Relaxed structures from a DFT study of these cases:
- an O vacancy near the interface of amorphous Al2O3 on amorphous InGa3Zn2O8
- an O vacancy with added 2 H near the interface of amorphous Al2O3 on amorphous InGa3Zn2O8

They can include metastable forms and reference structures, such as a clean host or a free molecule. Learned potentials proposed many of the starting structures, and made any amorphous part.

A periodic cell (Al52Ga30H2In10O157Zn20, charge +2), relaxed in r2SCAN:
271
Lattice="11 0 0 0 11 0 0 0 25.3497" pbc="T T T"
Ga 8.386 3.849 0.193
O 7.879 9.385 0.236
O 0.321 9.916 0.28
In 2.57 3.949 0.4
Zn 7.566 0.35 0.661
Zn 3.637 0.718 0.732
O 5.673 7.196 0.717
Ga 9.624 9.115 0.885
Ga 5.601 5.251 0.97
O 8.978 5.433 1.043
Ga 3.483 7.358 1.023
O 5.842 3.238 1.224
O 3.74 5.486 1.177
In 0.001 6.206 1.198
O 1.557 7.736 1.195
O 9.137 2.746 1.487
O 3.025 2.359 1.683
Zn 0.08 2.892 1.651
O 3.346 10.119 1.747
O 0.461 1.002 1.768
Zn 1.498 9.717 1.892
O 9.036 10.582 2.087
O 6.314 0.445 2.168
O 0.807 4.53 2.314
O 9.884 7.8 2.264
Zn 8.309 6.399 2.619
Ga 6.09 2.176 2.666
O 6.061 5.541 2.823
O 3.984 7.832 2.791
Ga 10.334 0.404 3.108
Zn 8.898 3.566 3.144
O 7.324 7.987 3.138
In 7.314 10.027 3.337
Ga 5.667 7.322 3.36
Ga 2.834 2.089 3.459
Ga 3.909 9.921 3.467
O 0.406 9.858 3.576
O 4.668 2.637 3.887
O 7.377 2.575 3.926
Zn 4.742 4.659 3.864
O 1.008 6.816 3.886
Ga 10.717 8.108 3.888
O 2.937 0.428 4.127
Ga 1.249 4.924 4.054
O 8.958 5.204 4.057
O 10.013 1.849 4.256
Zn 2.847 7.223 4.375
O 5.5 9.815 4.37
O 1.73 3.018 4.568
O 3.106 5.272 4.688
O 8.571 10.703 4.877
O 3.051 9.003 5.043
Zn 1.664 10.387 5.065
Ga 8.295 1.536 5.213
O 5.202 7.284 5.188
O 9.947 8.018 5.522
Ga 5.404 2.559 5.62
O 5.941 4.352 5.635
Zn 10.789 2.92 5.743
O 0.479 4.79 5.788
In 7.977 4.81 5.813
Ga 4.763 8.962 5.993
O 6.601 1.285 6.08
Zn 4.936 5.917 6.434
O 8.808 2.878 6.49
In 2.422 4.018 6.487
Zn 10.672 6.402 6.546
In 8.789 9.397 6.492
O 0.623 10.474 6.619
O 3.992 2.584 6.796
O 4.555 10.593 6.983
O 8.973 5.868 7.234
O 6.805 9.157 7.172
O 1.213 7.265 7.331
O 0.963 2.644 7.407
Ga 6.364 10.981 7.385
Zn 1.515 0.799 7.618
O 3.584 5.256 7.723
Ga 0.795 8.961 7.686
O 8.447 0.262 7.804
O 4.106 8.194 7.767
O 6.175 6.147 7.889
O 9.961 9.049 8.284
Ga 4.324 2.033 8.526
In 7.957 2.364 8.539
Zn 2.759 6.892 8.504
Ga 3.746 9.937 8.567
O 6 1.27 8.748
Zn 7.916 5.54 8.76
O 3.033 0.796 8.861
In 5.949 7.952 8.932
Ga 5.126 4.901 9.012
O 1.929 9.588 8.993
Ga 0.214 2.811 9.108
O 6.799 3.987 9.105
Ga 9.485 10.764 9.314
O 0.028 0.902 9.402
O 9.543 3.393 9.516
O 4.133 3.413 9.7
O 7.806 7.285 9.841
Ga 9.532 7.926 9.757
O 5.199 9.758 9.804
O 10.562 6.511 10.034
O 1.218 3.953 10.141
O 4.777 6.414 10.07
H 1.021 6.792 10.185
Zn 1.692 0.183 10.295
O 8.153 0.826 10.325
O 1.988 7.076 10.35
Zn 6.154 0.322 10.535
O 9.691 9.484 10.742
Ga 2.79 3.464 10.994
In 10.342 4.821 11.143
H 2.237 9.864 11.415
O 2.377 1.682 11.495
Ga 1.919 8.342 11.691
In 9.393 1.495 11.769
Ga 4.392 6.435 11.835
Zn 7.713 6.852 11.788
O 5.428 1.111 12.137
O 3.63 4.7 12.136
O 10.479 3.061 12.231
O 8.498 5.176 12.183
O 10.916 0.136 12.3
O 5.941 7.301 12.444
O 3.271 7.628 12.749
Ga 9.961 9.42 12.656
O 0.436 8.158 12.843
Ga 1.438 1.018 12.93
O 8.346 8.427 12.881
O 0.337 5.266 13.086
Zn 4.33 10.911 13.175
O 8.235 1.312 13.526
Ga 6.446 1.853 13.469
O 6.426 3.675 13.505
Al 7.972 4.549 13.738
Ga 6.668 8.514 13.679
O 2.53 10.75 13.718
Al 10.95 3.711 13.845
Zn 4.545 4.267 13.761
Al 0.49 6.737 13.957
O 6.017 10.245 14.004
O 1.07 2.328 14.096
Al 3.449 7.367 14.507
O 9.82 10.073 14.467
O 9.324 3.755 14.629
O 4.568 6.028 14.646
O 7.555 5.811 14.875
O 1.977 6.458 14.922
Ga 9.25 0.742 14.995
O 5.543 1.607 15.181
O 10.294 7.133 15.164
O 3.419 3.62 15.309
O 6.243 7.897 15.348
O 3.481 8.939 15.273
Al 2.294 10.281 15.478
Al 6.211 0.005 15.609
O 0.667 4.061 15.719
Al 10.188 8.867 15.711
Al 2.265 4.917 15.783
Al 5.909 6.153 15.798
Al 1.213 2.265 15.884
Al 8.749 6.568 15.983
O 2.339 0.947 16.072
O 10.408 1.758 16.083
O 0.776 9.531 16.121
O 7.881 0.282 16.152
Al 4.773 2.919 16.247
O 8.647 8.354 16.393
Al 9.713 3.488 16.454
O 5.801 4.374 16.537
O 5.709 9.843 16.788
Al 6.961 8.488 16.909
O 9.072 5.116 16.98
Al 4.197 8.999 16.96
O 8.035 2.835 17.07
O 4.302 7.283 17.179
O 7.029 6.507 17.259
Al 7.351 4.462 17.421
O 2.938 10.095 17.449
O 2.523 5.152 17.5
Al 7.974 1.2 17.707
O 4.362 2.036 17.691
O 1.566 2.53 17.753
Al 2.762 0.993 17.922
Al 1.2 9.511 17.916
O 10.368 3.409 18.249
Al 2.972 6.737 18.178
O 1.589 7.819 18.229
O 6.557 0.604 18.493
Al 1.253 4.241 18.457
O 10.472 9.07 18.472
O 1.059 0.196 18.587
O 9.457 0.757 18.552
Al 10.99 1.743 18.59
O 0.231 5.664 18.649
O 7.101 8.617 18.652
Al 9.565 5.01 19.024
O 7.61 4.748 19.149
Al 7.415 6.874 19.052
Al 10.905 7.379 19.069
O 9.147 6.812 19.182
Al 5.183 1.539 19.266
Al 9.57 10.219 19.485
O 3.467 0.864 19.639
O 4.735 9.292 19.555
Al 6.451 9.998 19.664
O 3.564 6.668 19.811
O 2.036 4.187 20.112
O 6.08 6.431 20.131
O 6.055 2.851 20.191
O 0.6 1.882 20.268
O 8.09 10.281 20.377
Al 1.119 0.136 20.517
Al 6.252 4.657 20.553
Al 4.969 7.792 20.588
O 2.188 9.696 20.585
O 5.681 0.405 20.721
O 9.928 4.652 20.734
Al 3.883 10.416 20.707
O 0.328 7.41 20.779
Al 3.063 5.437 20.922
O 10.569 10.363 20.882
Al 1.46 2.965 21.294
O 4.512 4.568 21.431
O 6.368 8.756 21.381
Al 6.679 1.714 21.54
Al 0.201 5.749 21.64
Al 1.84 8.124 21.587
O 8.357 2.333 21.924
O 3.718 8.207 21.866
O 7.303 4.869 22.043
O 1.959 6.22 22.031
Al 7.74 9.636 21.985
Al 8.945 4.145 22.12
O 1.156 0.428 22.311
O 2.853 2.405 22.271
O 0.616 3.971 22.42
O 3.998 10.866 22.538
Al 4.275 3.358 22.688
Al 10.755 10.209 22.661
O 9.222 9.053 22.771
O 7.197 0.155 22.882
O 5.746 2.422 22.885
O 9.922 5.938 22.878
Al 2.622 0.806 23.101
O 0.957 8.849 23.066
Al 6.684 5.769 23.442
O 5.129 6.427 23.385
Al 8.671 1.562 23.51
Al 4.321 7.931 23.48
Al 5.482 10.837 23.55
Al 9.379 7.444 23.556
O 10.08 0.524 23.919
O 9.371 3.557 23.881
O 7.689 7.129 24.002
Al 0.124 3.968 24.068
O 5.54 9.142 24.079
O 4.154 3.508 24.439
O 3.02 8.044 24.656
O 2.211 0.543 24.75
Al 5.787 2.61 24.794
O 6.734 4.588 24.811
Al 1.189 8.411 24.8
O 5.205 0.874 24.946
O 7.595 1.968 24.88
O 0.997 5.182 24.984
O 10.391 7.72 24.983
Al 6.696 8.2 25.047
O 0.661 2.614 25.069
Al 0.505 0.771 25.25

A periodic cell (Al52Ga30H2In10O157Zn20), relaxed in r2SCAN:
271
Lattice="11 0 0 0 11 0 0 0 25.3497" pbc="T T T"
Ga 8.371 3.921 0.223
O 7.877 9.384 0.221
O 0.29 9.912 0.278
In 2.51 3.912 0.435
Zn 7.583 0.341 0.711
Zn 3.608 0.672 0.67
O 5.611 7.197 0.714
Ga 9.595 9.094 0.93
Ga 5.542 5.228 0.951
Ga 3.453 7.353 0.983
O 3.689 5.478 1.145
O 8.969 5.478 1.139
O 5.792 3.186 1.201
In 0.003 6.199 1.248
O 1.528 7.735 1.182
O 8.984 2.829 1.594
O 3.005 2.287 1.652
Zn 10.923 2.87 1.678
O 3.306 10.079 1.689
O 0.38 0.993 1.757
Zn 1.45 9.707 1.9
O 9.004 10.566 2.131
O 6.273 0.339 2.161
O 0.825 4.452 2.281
O 9.884 7.81 2.338
Ga 6.045 2.084 2.614
O 6.022 5.491 2.781
Zn 8.329 6.4 2.76
O 3.954 7.815 2.763
O 7.276 7.994 3.075
Ga 10.315 0.383 3.157
Zn 8.703 3.662 3.277
Ga 5.646 7.269 3.301
Ga 2.826 1.995 3.428
Ga 3.879 9.843 3.409
In 7.308 10.011 3.452
O 0.402 9.838 3.614
O 0.956 6.704 3.822
O 7.299 2.435 3.918
O 4.648 2.524 3.859
Zn 4.785 4.554 3.881
Ga 1.275 4.798 4.041
Ga 10.738 8.074 3.974
O 2.896 0.324 4.093
O 10.01 1.853 4.279
O 8.736 5.239 4.3
Zn 2.803 7.116 4.273
O 5.437 9.761 4.38
O 1.756 2.932 4.549
O 3.115 5.201 4.65
O 2.976 8.879 5.012
O 8.648 10.656 4.956
O 5.214 7.197 5.141
Zn 1.658 10.333 5.123
Ga 8.313 1.513 5.205
Ga 5.433 2.426 5.583
O 5.895 4.223 5.619
O 10.183 8.035 5.712
O 0.522 4.701 5.782
Zn 10.674 2.93 5.857
Ga 4.651 8.821 5.926
O 6.645 1.156 6.104
In 7.825 4.954 6.202
Zn 4.858 5.822 6.371
O 8.742 2.86 6.507
In 2.447 3.836 6.479
Zn 10.755 6.275 6.617
In 9.07 9.527 6.723
O 3.988 2.33 6.756
O 0.758 10.261 6.781
O 4.545 10.413 6.968
O 7.04 9.133 7.248
Ga 6.325 10.816 7.327
O 0.926 2.535 7.46
O 9.18 5.733 7.51
O 1.353 6.978 7.561
Zn 1.465 0.717 7.731
O 3.71 5 7.705
O 6.315 5.986 7.682
O 4.195 8.022 7.748
Ga 0.824 8.675 7.726
O 8.847 0.231 8.094
Ga 4.386 1.822 8.478
In 8.003 2.193 8.5
O 10.13 8.832 8.495
Zn 2.971 6.582 8.616
Ga 3.896 9.729 8.613
O 6.073 1.068 8.728
In 6.158 7.795 8.805
O 3.097 0.542 8.899
Ga 5.419 4.776 8.926
O 2.035 9.235 9.149
Ga 0.343 2.781 9.236
O 7.088 3.961 9.154
Zn 8.735 5.109 9.264
O 9.619 3.218 9.578
O 0.268 0.87 9.718
O 4.449 3.222 9.666
H 1.986 8.402 9.735
O 5.316 9.585 9.814
Ga 9.579 10.931 9.816
O 1.583 4.021 9.868
O 4.728 6.267 9.939
O 7.758 7.372 10.027
Ga 9.499 7.913 9.955
Zn 1.913 0.063 10.422
O 9.996 6.216 10.431
Zn 6.277 0.162 10.585
O 8.17 0.976 10.594
O 1.968 7.131 10.667
Ga 3.06 3.399 10.834
O 9.844 9.469 11.034
In 0.699 5.429 11.226
O 2.439 1.745 11.503
H 2.513 9.792 11.484
In 9.116 2.594 11.684
Zn 7.881 6.32 11.75
Ga 4.443 6.406 11.769
O 5.303 1.048 12.077
O 0.005 3.477 12.116
O 3.494 4.732 12.062
Ga 2.102 8.33 12.08
O 8.218 4.472 12.171
O 6.084 6.904 12.411
Zn 3.649 0.528 12.728
Ga 0.967 1.617 12.731
O 10.247 0.995 12.828
Ga 9.813 9.159 12.896
O 3.527 7.572 12.98
O 8.504 7.846 13.013
O 0.593 8.38 13.16
O 0.606 5.675 13.323
Ga 6.215 1.888 13.413
O 1.981 0.077 13.463
Ga 6.741 8.25 13.546
O 8.04 2.126 13.657
O 6 3.695 13.686
Zn 4.126 4.151 13.764
O 6.576 10.049 13.777
Al 0.166 4.071 13.9
Al 7.844 4.117 13.854
O 1.385 2.766 14.047
Al 0.668 7.058 14.371
O 9.692 10.033 14.51
Ga 9.437 0.943 14.614
O 9.536 4.027 14.627
O 7.507 5.628 14.813
Al 3.769 7.536 14.85
O 4.217 5.727 15.004
O 5.503 1.368 15.106
O 5.773 7.634 15.1
O 3.391 9.338 15.101
Al 2.015 10.49 15.128
O 2.119 6.832 15.275
Al 6.48 10.854 15.314
O 3.326 3.447 15.51
O 10.34 7.282 15.454
Al 5.888 5.806 15.628
Al 1.514 2.523 15.821
O 0.865 4.322 15.826
Al 8.757 6.52 15.788
O 8.055 0.399 15.931
O 10.565 1.92 15.902
Al 2.566 5.148 15.85
O 2.337 0.963 16.034
Al 9.964 9.016 16.02
O 0.712 9.679 16.044
O 8.269 8.247 16.116
Al 4.823 2.712 16.17
Al 9.821 3.566 16.401
O 5.845 4.145 16.49
O 5.761 9.826 16.525
Al 4.098 9.393 16.749
Al 6.606 8.239 16.759
O 8.135 2.883 16.983
O 9.023 5.188 16.96
O 4.091 7.671 17.003
O 6.731 6.393 17.186
Al 7.355 4.434 17.39
Al 8.023 1.221 17.5
O 2.651 5.318 17.598
O 4.391 1.962 17.666
O 2.956 10.225 17.669
O 1.635 2.598 17.756
Al 1.212 9.653 17.773
Al 2.766 1.052 17.919
Al 2.929 6.992 18.144
O 10.257 9.15 18.089
O 10.412 3.495 18.191
O 1.473 7.983 18.226
O 6.604 0.625 18.349
Al 1.284 4.359 18.355
O 9.444 0.845 18.485
Al 0.007 1.828 18.526
O 6.916 8.556 18.485
O 0.979 0.245 18.572
O 0.21 5.755 18.582
Al 9.55 5.085 18.951
Al 7.33 6.857 18.951
Al 10.837 7.458 18.954
O 7.589 4.806 19.104
O 9.08 6.895 19.076
Al 5.215 1.575 19.224
Al 9.543 10.279 19.347
Al 6.454 10.075 19.419
O 4.788 9.375 19.636
O 3.469 0.968 19.678
O 3.54 6.814 19.767
O 6.053 2.924 20.133
O 1.977 4.264 20.068
O 6.037 6.459 20.1
O 0.563 1.93 20.237
O 8.055 10.117 20.229
Al 1.08 0.182 20.472
Al 6.225 4.715 20.539
O 5.784 0.476 20.634
Al 4.985 7.855 20.626
O 2.185 9.763 20.582
O 9.874 4.725 20.671
O 0.272 7.52 20.673
Al 3.862 10.493 20.678
Al 3.03 5.516 20.825
O 10.536 10.348 20.767
Al 1.397 3.05 21.25
O 4.454 4.615 21.386
Al 6.66 1.825 21.49
Al 0.129 5.849 21.541
Al 1.813 8.174 21.533
O 6.34 8.632 21.569
O 1.886 6.273 21.926
O 3.679 8.219 21.876
Al 7.706 9.596 21.894
O 8.342 2.362 21.962
O 7.274 4.896 22.033
Al 8.958 4.226 22.141
O 1.101 0.435 22.265
O 2.776 2.47 22.257
O 0.498 4.003 22.391
O 3.998 10.941 22.484
Al 10.719 10.203 22.591
Al 4.217 3.415 22.673
O 9.192 9.074 22.716
O 7.195 0.127 22.84
O 5.709 2.48 22.844
O 9.862 6.053 22.768
Al 2.572 0.843 23.047
O 0.91 8.855 23.033
Al 6.658 5.784 23.448
O 5.084 6.403 23.407
Al 8.54 1.39 23.462
Al 4.296 7.924 23.476
Al 5.465 10.818 23.52
Al 9.328 7.493 23.556
O 10.035 0.493 23.871
O 9.325 3.771 23.932
O 7.656 7.134 24.038
Al 0.091 3.984 24.071
O 5.473 9.154 24.13
O 4.109 3.51 24.43
O 2.966 8.031 24.623
O 2.159 0.562 24.696
Al 5.761 2.606 24.771
O 6.701 4.596 24.826
Al 1.14 8.409 24.78
O 5.172 0.878 24.889
O 7.586 1.929 24.862
O 0.975 5.188 24.984
O 10.351 7.72 24.99
O 0.562 2.608 25.075
Al 6.66 8.215 25.073
Al 0.456 0.764 25.235

A periodic cell (Al52Ga30H2In10O157Zn20), relaxed in r2SCAN:
271
Lattice="11 0 0 0 11 0 0 0 25.3497" pbc="T T T"
Ga 8.35 3.906 0.207
O 7.854 9.376 0.187
O 0.286 9.898 0.284
In 2.48 3.873 0.446
Zn 7.538 0.323 0.728
Zn 3.598 0.712 0.726
O 5.616 7.152 0.684
Ga 9.564 9.102 0.905
Ga 5.534 5.205 0.952
Ga 3.421 7.285 0.966
O 3.673 5.435 1.129
O 8.896 5.491 1.095
O 5.758 3.184 1.203
In 10.939 6.186 1.226
O 1.503 7.717 1.167
O 8.962 2.845 1.596
O 0.323 0.998 1.743
O 2.936 2.294 1.747
Zn 10.906 2.876 1.702
Zn 1.437 9.624 1.911
O 3.171 10.367 2.029
O 8.951 10.552 2.116
O 6.24 0.361 2.192
O 0.741 4.487 2.317
O 9.817 7.794 2.292
Ga 6.01 2.107 2.634
Zn 8.226 6.409 2.714
O 3.906 7.842 2.693
O 5.982 5.513 2.788
Ga 10.253 0.389 3.13
O 7.206 8.03 3.081
Zn 8.691 3.694 3.275
Ga 5.57 7.307 3.274
Ga 2.743 2.006 3.531
In 7.249 10.036 3.498
O 0.322 9.82 3.582
Ga 3.776 10.079 3.698
O 0.927 6.757 3.82
O 4.601 2.531 3.883
O 7.26 2.489 3.935
Zn 4.734 4.589 3.896
Ga 10.625 8.041 3.937
Ga 1.207 4.869 4.079
O 9.996 1.882 4.23
Zn 2.796 7.159 4.204
O 8.722 5.295 4.261
O 5.395 9.856 4.502
O 2.753 0.483 4.585
O 1.674 3.023 4.587
O 3.076 5.248 4.658
O 8.642 10.698 4.946
O 2.934 8.904 5.019
O 5.124 7.242 5.122
Ga 8.327 1.56 5.194
Zn 1.353 10.068 5.185
Ga 5.47 2.498 5.566
O 5.894 4.289 5.625
O 10.162 8.13 5.684
Zn 10.787 2.897 5.821
O 0.5 4.809 5.858
Ga 4.593 8.819 6.014
O 6.648 1.206 6.099
In 7.87 5.03 6.192
Zn 4.857 5.872 6.386
O 8.799 2.919 6.459
In 2.41 4 6.554
Zn 10.833 6.462 6.7
In 9.052 9.552 6.738
Zn 2.559 0.836 6.81
O 3.991 2.373 6.769
O 1.186 10.418 7.012
O 4.466 10.474 7
O 7.007 9.186 7.231
O 1.091 2.426 7.333
Ga 6.279 10.86 7.3
O 9.19 5.909 7.482
O 6.341 6.073 7.642
O 1.357 7.203 7.665
O 3.711 5.105 7.761
O 4.194 8.1 7.821
O 8.88 0.278 8.038
Ga 1.03 8.925 8.083
In 8.076 2.233 8.435
Ga 4.541 1.969 8.53
O 10.193 9.011 8.558
O 6.167 1.124 8.701
Zn 2.942 6.682 8.737
In 6.194 7.844 8.83
Ga 3.902 9.802 8.751
O 3.278 0.704 8.894
Ga 5.502 4.865 8.923
Ga 0.385 2.658 9.036
O 7.16 4.013 9.045
Zn 8.837 5.133 9.193
O 9.701 3.27 9.467
O 2.171 9.393 9.524
O 4.566 3.324 9.726
O 1.622 3.844 9.831
O 5.423 9.645 9.816
Ga 9.58 10.901 9.761
O 0.11 0.999 9.939
Ga 9.553 7.922 9.925
Zn 1.824 0.247 10.049
O 4.894 6.31 9.969
O 7.819 7.37 10.01
O 10.092 6.233 10.374
O 8.193 0.99 10.547
Zn 6.351 0.205 10.58
O 2.186 6.813 10.647
Ga 3.106 3.314 10.828
O 9.787 9.471 11.034
In 0.746 5.318 11.143
O 2.459 1.632 11.511
In 9.134 2.58 11.601
Zn 7.898 6.287 11.704
H 3.039 9.715 11.739
Ga 4.48 6.308 11.77
Ga 2.263 8.244 11.781
O 5.296 1 12.062
O 0.014 3.46 12.101
O 8.242 4.439 12.132
O 3.541 4.631 12.06
Zn 3.616 0.196 12.399
O 6.125 6.837 12.426
Ga 0.905 1.733 12.589
O 10.253 0.996 12.807
O 3.55 7.476 12.938
Ga 9.812 9.112 12.851
O 8.544 7.775 13.019
O 0.732 8.431 12.971
O 0.645 5.664 13.242
H 1.36 10.162 13.181
Ga 6.2 1.84 13.4
Ga 6.772 8.196 13.531
O 8.043 2.099 13.63
O 1.827 10.942 13.551
O 6.011 3.653 13.662
Zn 4.137 4.093 13.772
Al 7.854 4.067 13.815
O 6.629 9.998 13.771
Al 0.209 4.088 13.904
O 1.414 2.735 13.997
Al 0.768 7.09 14.215
O 9.754 10.001 14.458
Ga 9.464 0.93 14.575
O 9.561 4.032 14.6
O 7.523 5.58 14.791
Al 3.803 7.504 14.779
O 4.24 5.701 14.992
O 5.542 1.331 15.116
O 5.807 7.6 15.095
O 3.458 9.305 15.087
O 2.148 6.833 15.226
O 10.406 7.276 15.292
Al 2.098 10.443 15.285
Al 6.518 10.816 15.301
O 3.344 3.429 15.51
Al 5.909 5.777 15.618
Al 8.851 6.456 15.668
Al 1.541 2.524 15.779
O 0.898 4.318 15.761
Al 2.59 5.152 15.828
O 8.103 0.358 15.912
O 10.592 1.913 15.871
Al 10.005 8.967 15.944
O 2.388 0.988 16.004
O 8.343 8.166 16.099
O 0.727 9.639 16.071
Al 4.846 2.681 16.158
Al 9.828 3.542 16.378
O 5.867 4.113 16.472
O 5.818 9.778 16.521
Al 6.675 8.188 16.743
Al 4.159 9.328 16.758
O 9.058 5.181 16.924
O 8.157 2.863 16.959
O 4.119 7.623 17.026
O 6.732 6.353 17.19
Al 7.381 4.429 17.359
Al 8.049 1.196 17.477
O 2.65 5.298 17.581
O 2.947 10.203 17.563
O 4.41 1.942 17.66
O 1.648 2.585 17.737
Al 1.205 9.61 17.81
Al 2.783 1.041 17.904
O 10.294 9.115 18.134
O 10.428 3.476 18.171
Al 2.95 6.957 18.151
O 6.63 0.6 18.338
O 1.499 7.947 18.252
Al 1.301 4.338 18.358
O 9.468 0.819 18.468
Al 0.028 1.809 18.51
O 6.958 8.525 18.474
O 1.013 0.23 18.564
O 0.224 5.729 18.591
Al 7.346 6.818 18.941
Al 9.565 5.053 18.951
Al 10.843 7.431 18.97
O 7.611 4.766 19.084
O 9.093 6.855 19.094
Al 5.235 1.543 19.21
Al 9.554 10.26 19.349
Al 6.47 10.039 19.4
O 4.793 9.342 19.601
O 3.486 0.926 19.652
O 3.558 6.777 19.776
O 6.061 2.886 20.137
O 1.991 4.242 20.07
O 6.052 6.425 20.093
O 0.576 1.912 20.228
O 8.062 10.109 20.228
Al 1.095 0.169 20.474
Al 6.234 4.678 20.525
O 5.781 0.436 20.622
Al 4.992 7.824 20.611
O 2.193 9.746 20.57
O 9.886 4.685 20.673
O 0.275 7.493 20.688
Al 3.884 10.466 20.674
Al 3.041 5.488 20.838
O 10.547 10.342 20.768
Al 1.403 3.028 21.249
O 4.462 4.578 21.39
Al 6.656 1.782 21.497
Al 0.139 5.818 21.55
Al 1.816 8.157 21.529
O 6.34 8.617 21.545
O 1.899 6.255 21.933
O 3.683 8.216 21.864
Al 7.7 9.585 21.888
O 8.336 2.334 21.963
O 7.272 4.866 22.024
Al 8.951 4.194 22.133
O 2.776 2.434 22.249
O 1.107 0.415 22.273
O 0.521 3.99 22.396
O 4.001 10.923 22.487
Al 10.717 10.192 22.589
Al 4.211 3.379 22.673
O 9.188 9.06 22.705
O 7.183 0.114 22.839
O 5.697 2.436 22.85
O 9.862 6.022 22.769
O 0.911 8.843 23.028
Al 2.576 0.818 23.063
Al 6.639 5.757 23.431
O 5.068 6.389 23.381
Al 8.539 1.381 23.475
Al 9.317 7.471 23.535
Al 4.287 7.913 23.468
Al 5.457 10.808 23.537
O 10.035 0.481 23.875
O 9.324 3.728 23.924
O 7.643 7.109 24.008
Al 0.088 3.968 24.069
O 5.464 9.136 24.124
O 4.079 3.463 24.432
O 2.963 8.035 24.631
O 2.172 0.54 24.724
Al 5.749 2.591 24.773
O 6.671 4.555 24.799
Al 1.12 8.396 24.771
O 5.154 0.855 24.921
O 7.568 1.91 24.869
O 0.954 5.178 24.993
O 10.334 7.715 24.969
O 0.583 2.6 25.076
Al 6.653 8.185 25.054
Al 0.455 0.752 25.248
